Relaxed surfaces of Li5TaO5 (C2/m)

Miller indices refer to the conventional cell with roughly a = 9.7 Å, b = 4.0 Å, c = 5.8 Å, beta = 108.8°. A slab's termination, or an adsorbate's site, needn't be the most stable one. Unless it was free, the lattice is the bulk crystal's, which may come from another functional.

A (010) slab (30 Li, 30 O and 6 Ta atoms), relaxed in r2SCAN:
66
Lattice="5.7939 0 0 -2.6916 9.1994 0 0 0 24.8817" pbc="T T F"
Li 0 0 7.076
O 1.644 1.457 7.281
O -1.346 4.6 7.337
O 1.459 7.743 7.281
O 4.374 1.287 7.432
Li 3.153 2.795 7.37
Li -0.05 6.404 7.37
O -1.271 7.912 7.432
Li 0.029 2.528 7.485
Li 3.073 6.671 7.485
Ta 2.897 0 7.63
Ta -1.346 4.6 9.201
O 0.018 3.147 9.394
O 3.006 3.248 9.402
Li 1.551 4.6 9.405
O 0.096 5.951 9.402
O 3.085 6.053 9.394
O 2.897 0 9.479
Li 4.335 1.777 9.468
Li 1.572 2.001 9.473
Li 1.53 7.198 9.473
Li -1.232 7.423 9.468
Li 0 0 11.411
O 4.355 1.336 11.441
O 1.552 1.446 11.433
Li -0.004 2.633 11.422
Li 3.062 2.843 11.397
O -1.346 4.6 11.393
Li 0.041 6.357 11.397
Li 3.107 6.566 11.422
O 1.55 7.754 11.433
O -1.253 7.863 11.441
Ta 2.897 0 11.597
Ta -1.346 4.6 13.284
O -0.001 3.154 13.448
O 2.99 3.263 13.44
O 0.112 5.936 13.44
O 3.103 6.045 13.448
O 2.897 0 13.489
Li 4.283 1.757 13.484
Li 1.556 1.967 13.46
Li 1.551 4.6 13.47
Li 1.547 7.233 13.46
Li -1.181 7.442 13.484
Li -0.021 2.598 15.409
Li 3.011 2.823 15.413
O -1.346 4.6 15.403
Li 0.092 6.377 15.413
Li 3.123 6.601 15.409
Li 0 0 15.476
O 4.339 1.352 15.48
O 1.533 1.453 15.488
O 1.569 7.746 15.488
O -1.237 7.848 15.48
Ta 2.897 0 15.68
Ta -1.346 4.6 17.252
Li 1.522 2.072 17.397
O 2.972 3.312 17.45
O 0.131 5.887 17.45
Li 1.581 7.128 17.397
O 2.897 0 17.545
Li 4.193 1.805 17.511
Li -1.09 7.395 17.511
O -0.092 3.143 17.601
O 3.195 6.056 17.601
Li 1.551 4.6 17.806

A (110) slab (30 Li, 30 O and 6 Ta atoms), relaxed in r2SCAN:
66
Lattice="6.5684 0 0 0.9167 8.8461 0 0 0 25.8877" pbc="T T F"
O 6.587 5.828 7.464
Li 6.714 4.026 8.138
Li 1.905 5.911 8.244
Li 3.859 8.236 8.221
Li 5.017 1.432 8.289
O 6.725 2.066 8.611
O 3.818 6.419 8.604
O 5.7 8.48 8.637
O 1.941 4.105 8.885
Ta 5.772 6.517 8.946
Li 3.825 4.457 9.045
Li 1.046 8.679 9.12
Ta 1.869 2.274 9.474
O 3.828 2.284 9.488
O 1.974 0.285 9.592
O 5.65 4.708 9.802
O 0.995 6.807 9.833
Li 3.851 0.335 10.27
Li 5.497 2.911 10.284
Li 2.839 7.241 10.25
Li 0.948 4.928 10.428
O 5.084 7.136 11.067
O 1.422 2.584 11.239
Li 5.366 5.038 11.73
Li 1.627 0.614 11.832
Li 7.261 6.985 11.781
Li 3.488 2.595 12.063
O 3.512 0.726 12.35
O 5.362 3.039 12.308
O 2.536 7.505 12.29
O 0.682 5.116 12.4
Ta 4.468 7.626 12.764
Li 5.355 1.027 12.944
Li 2.529 5.45 12.944
Ta 0.59 3.274 13.123
O 0.629 1.328 13.538
O 4.376 5.783 13.487
O 2.522 3.394 13.598
O 6.265 7.86 13.58
Li 1.57 8.304 13.824
Li 2.514 1.44 14.055
Li 4.365 3.914 14.106
Li 6.26 5.862 14.158
O 3.636 8.316 14.649
O 6.543 3.764 14.821
Li 4.11 5.972 15.46
Li 0.29 1.719 15.617
Li 2.219 3.659 15.637
Li 6.13 7.989 15.603
O 4.063 4.093 16.055
O 5.976 6.192 16.086
O 2.167 1.769 16.296
O 1.23 8.616 16.4
Ta 3.19 8.626 16.414
Li 4.013 2.221 16.768
Li 1.233 6.443 16.843
Ta 5.855 4.382 16.942
O 3.117 6.795 17.003
O 5.927 2.419 17.251
O 1.24 4.48 17.284
O 4.901 8.834 17.277
Li 5.693 0.622 17.599
Li 3.153 4.989 17.644
Li 1.199 2.664 17.667
Li 4.912 6.874 17.75
O 5.039 5.071 18.424

A (001) slab (20 Li, 20 O and 4 Ta atoms), relaxed in r2SCAN:
44
Lattice="5.2487 0 0 -2.2115 7.3852 0 0 0 25.8803" pbc="T T F"
Li 5.053 0.077 7.674
O 3.548 0.697 8.414
Li 3.905 2.749 8.489
O -0.278 4.43 8.503
Li 0.217 6.349 8.531
O -1.444 7.092 9.172
Li 1.9 1.402 9.342
O 2.318 3.342 9.318
Li 3.375 5.058 9.414
Ta 0.692 4.025 10.11
O 1.429 5.899 10.118
Ta 4.401 0.354 10.237
O -0.112 2.191 10.161
Li 3.191 3.04 11.017
Li -0.536 6.661 10.961
O 2.796 0.984 11.144
O -0.904 4.706 11.173
O 1.533 3.697 11.946
O -2.162 7.353 11.905
Li 1.254 1.678 12.091
Li 2.785 5.298 12.108
Li -0.078 4.381 12.868
Li 3.421 0.721 13.012
Li 2.089 3.423 13.789
Li -1.654 7.188 13.773
O 1.81 1.404 13.934
O 3.293 5.133 13.975
O 4.246 0.395 14.707
O 0.546 4.117 14.736
Li 0.151 2.061 14.863
Li 1.667 5.825 14.92
Ta -1.058 4.747 15.643
O 3.455 2.91 15.72
Ta 2.65 1.076 15.77
O -0.298 6.587 15.762
Li 5.216 0.043 16.466
Li 1.443 3.699 16.539
O 1.025 1.759 16.562
O 2.575 5.394 16.708
Li 0.914 6.137 17.35
O 3.62 0.671 17.377
Li -0.562 2.352 17.391
O -0.205 4.404 17.466
Li 3.539 5.024 18.206
